Relaxed surfaces of KMgAs (P4/nmm)

Miller indices refer to the conventional cell with roughly a = 4.6 Å, c = 7.7 Å. A slab's termination, or an adsorbate's site, needn't be the most stable one. Unless it was free, the lattice is the bulk crystal's, which may come from another functional.

A (001) slab (2 As, 2 K and 2 Mg atoms), relaxed in r2SCAN+rVV10:
6
Lattice="4.5307 0 0 0 4.5307 0 0 0 21.0952" pbc="T T F"
K 1.133 1.133 7.791
As 3.398 3.398 9.063
Mg 3.398 1.133 10.548
Mg 1.133 3.398 10.548
As 1.133 1.133 12.032
K 3.398 3.398 13.304

A (001) slab with H added as an adsorbate (4 As, 1 H, 4 K and 4 Mg atoms, net moment 0.8 μB), relaxed in r2SCAN+rVV10 with the first 8 atoms held:
13
Lattice="4.5307 4.5307 0 -4.5307 4.5307 0 0 0 21.0952" pbc="T T F"
K 1.133 1.133 6.541
K 1.133 5.663 6.541
As -1.133 3.398 7.813
As 3.398 3.398 7.813
Mg -1.133 1.133 9.298
Mg -3.398 3.398 9.298
Mg 1.133 3.398 9.298
Mg -1.133 5.663 9.298
As 1.133 1.133 10.792
As 1.132 5.663 10.791
K -1.131 3.398 12.239
K -1.13 7.929 12.239
H 1.114 5.665 12.512
